Relaxed surfaces of TaNSc (P4/nmm)

Miller indices refer to the conventional cell with roughly a = 3.2 Å, c = 31.4 Å. A slab's termination, or an adsorbate's site, needn't be the most stable one. Unless it was free, the lattice is the bulk crystal's, which may come from another functional.

A (001) slab (8 N, 8 Sc and 8 Ta atoms), relaxed in RPBE:
24
Lattice="3.2702 0 0 0 3.2702 0 0 0 44.5426" pbc="T T F"
N 0.818 0.818 7.502
Sc 2.453 2.453 7.528
Sc 0.818 0.818 9.688
N 2.453 2.453 9.697
Sc 2.453 2.453 11.918
N 0.818 0.818 11.975
Sc 0.818 0.818 14.131
N 2.453 2.453 14.263
Ta 2.453 2.453 16.354
Ta 0.818 0.818 17.963
Ta 2.453 2.453 19.677
Ta 0.818 0.818 21.419
Ta 2.453 2.453 23.124
Ta 0.818 0.818 24.865
Ta 2.453 2.453 26.579
Ta 0.818 0.818 28.189
N 0.818 0.818 30.28
Sc 2.453 2.453 30.411
Sc 0.818 0.818 32.625
N 2.453 2.453 32.568
N 0.818 0.818 34.845
Sc 2.453 2.453 34.854
Sc 0.818 0.818 37.015
N 2.453 2.453 37.04

A (001) slab with O added as an adsorbate (32 N, 1 O, 32 Sc and 32 Ta atoms), relaxed in RPBE with the first 48 atoms held:
97
Lattice="6.5404 0 0 0 6.5404 0 0 0 44.5426" pbc="T T F"
N 0.818 0.818 6.252
N 4.088 0.818 6.252
Sc 2.453 2.453 6.278
Sc 5.723 2.453 6.278
N 0.818 4.088 6.252
N 4.088 4.088 6.252
Sc 2.453 5.723 6.278
Sc 5.723 5.723 6.278
Sc 0.818 0.818 8.438
Sc 4.088 0.818 8.438
N 2.453 2.453 8.447
N 5.723 2.453 8.447
Sc 0.818 4.088 8.438
Sc 4.088 4.088 8.438
N 2.453 5.723 8.447
N 5.723 5.723 8.447
N 0.818 0.818 10.725
N 4.088 0.818 10.725
Sc 2.453 2.453 10.668
Sc 5.723 2.453 10.668
N 0.818 4.088 10.725
N 4.088 4.088 10.725
Sc 2.453 5.723 10.668
Sc 5.723 5.723 10.668
Sc 0.818 0.818 12.881
Sc 4.088 0.818 12.881
Sc 0.818 4.088 12.881
Sc 4.088 4.088 12.881
N 2.453 2.453 13.013
N 5.723 2.453 13.013
N 2.453 5.723 13.013
N 5.723 5.723 13.013
Ta 2.453 2.453 15.104
Ta 5.723 2.453 15.104
Ta 2.453 5.723 15.104
Ta 5.723 5.723 15.104
Ta 0.818 0.818 16.713
Ta 4.088 0.818 16.713
Ta 0.818 4.088 16.713
Ta 4.088 4.088 16.713
Ta 2.453 2.453 18.427
Ta 5.723 2.453 18.427
Ta 2.453 5.723 18.427
Ta 5.723 5.723 18.427
Ta 0.818 0.818 20.169
Ta 4.088 0.818 20.169
Ta 0.818 4.088 20.169
Ta 4.088 4.088 20.169
Ta 2.453 2.453 21.872
Ta 5.723 2.453 21.872
Ta 2.453 5.723 21.872
Ta 5.723 5.723 21.872
Ta 0.819 0.818 23.611
Ta 4.087 0.817 23.611
Ta 0.819 4.088 23.611
Ta 4.087 4.088 23.611
Ta 2.453 2.453 25.335
Ta 5.722 2.453 25.327
Ta 2.452 5.723 25.337
Ta 5.723 5.723 25.327
Ta 0.812 0.819 26.939
Ta 4.093 0.817 26.94
Ta 0.812 4.086 26.939
Ta 4.093 4.088 26.94
N 0.82 0.818 29.033
N 4.087 0.817 29.034
N 0.82 4.088 29.033
N 4.087 4.088 29.034
Sc 2.454 2.453 29.163
Sc 5.722 2.453 29.16
Sc 2.452 5.723 29.161
Sc 5.72 5.723 29.164
N 2.454 2.453 31.318
N 5.723 2.453 31.325
N 2.446 5.723 31.326
N 5.717 5.723 31.314
Sc 0.821 0.817 31.376
Sc 4.09 0.818 31.379
Sc 0.821 4.088 31.376
Sc 4.09 4.087 31.379
N 0.824 0.814 33.595
N 4.09 0.827 33.603
Sc 2.453 2.453 33.62
Sc 5.756 2.453 33.588
N 0.824 4.092 33.595
N 4.09 4.078 33.603
Sc 2.424 5.723 33.59
Sc 5.729 5.723 33.61
Sc 0.827 0.813 35.838
Sc 4.157 0.858 35.753
N 2.45 2.453 35.806
N 5.73 2.453 35.811
Sc 4.157 4.047 35.753
Sc 0.827 4.092 35.838
N 2.485 5.723 35.755
N 5.632 5.723 35.751
O 1.715 5.723 37.011

A (001) slab with O added as an adsorbate (32 N, 1 O, 32 Sc and 32 Ta atoms), relaxed in RPBE with the first 48 atoms held:
97
Lattice="6.5404 0 0 0 6.5404 0 0 0 44.5426" pbc="T T F"
N 0.818 0.818 6.252
N 4.088 0.818 6.252
Sc 2.453 2.453 6.278
Sc 5.723 2.453 6.278
N 0.818 4.088 6.252
N 4.088 4.088 6.252
Sc 2.453 5.723 6.278
Sc 5.723 5.723 6.278
Sc 0.818 0.818 8.438
Sc 4.088 0.818 8.438
N 2.453 2.453 8.447
N 5.723 2.453 8.447
Sc 0.818 4.088 8.438
Sc 4.088 4.088 8.438
N 2.453 5.723 8.447
N 5.723 5.723 8.447
N 0.818 0.818 10.725
N 4.088 0.818 10.725
Sc 2.453 2.453 10.668
Sc 5.723 2.453 10.668
N 0.818 4.088 10.725
N 4.088 4.088 10.725
Sc 2.453 5.723 10.668
Sc 5.723 5.723 10.668
Sc 0.818 0.818 12.881
Sc 4.088 0.818 12.881
Sc 0.818 4.088 12.881
Sc 4.088 4.088 12.881
N 2.453 2.453 13.013
N 5.723 2.453 13.013
N 2.453 5.723 13.013
N 5.723 5.723 13.013
Ta 2.453 2.453 15.104
Ta 5.723 2.453 15.104
Ta 2.453 5.723 15.104
Ta 5.723 5.723 15.104
Ta 0.818 0.818 16.713
Ta 4.088 0.818 16.713
Ta 0.818 4.088 16.713
Ta 4.088 4.088 16.713
Ta 2.453 2.453 18.427
Ta 5.723 2.453 18.427
Ta 2.453 5.723 18.427
Ta 5.723 5.723 18.427
Ta 0.818 0.818 20.169
Ta 4.088 0.818 20.169
Ta 0.818 4.088 20.169
Ta 4.088 4.088 20.169
Ta 2.453 2.453 21.872
Ta 5.723 2.453 21.872
Ta 2.453 5.723 21.872
Ta 5.723 5.723 21.872
Ta 0.818 0.818 23.611
Ta 4.087 0.818 23.611
Ta 0.818 4.087 23.611
Ta 4.087 4.087 23.611
Ta 2.453 2.453 25.337
Ta 5.723 2.453 25.33
Ta 2.453 5.723 25.33
Ta 5.723 5.723 25.325
Ta 0.813 0.813 26.937
Ta 4.092 0.815 26.938
Ta 0.815 4.092 26.938
Ta 4.091 4.091 26.937
N 0.819 0.819 29.03
N 4.087 0.819 29.032
N 0.819 4.087 29.032
N 4.087 4.087 29.033
Sc 2.452 2.452 29.161
Sc 5.721 2.453 29.16
Sc 2.453 5.721 29.16
Sc 5.722 5.722 29.158
N 2.45 2.45 31.318
N 5.72 2.454 31.316
N 2.454 5.72 31.316
N 5.723 5.723 31.319
Sc 0.819 0.819 31.372
Sc 4.089 0.819 31.375
Sc 0.819 4.089 31.375
Sc 4.089 4.089 31.375
N 0.819 0.819 33.584
N 4.091 0.812 33.6
Sc 2.439 2.439 33.593
Sc 5.728 2.452 33.609
N 0.812 4.091 33.6
N 4.096 4.096 33.598
Sc 2.452 5.728 33.609
Sc 5.74 5.74 33.584
N 2.467 2.467 35.688
Sc 4.15 4.15 35.745
Sc 0.814 0.814 35.833
Sc 4.102 0.807 35.79
N 5.688 2.462 35.785
Sc 0.807 4.102 35.79
N 2.462 5.688 35.785
N 5.73 5.73 35.804
O 2.088 2.088 37.038
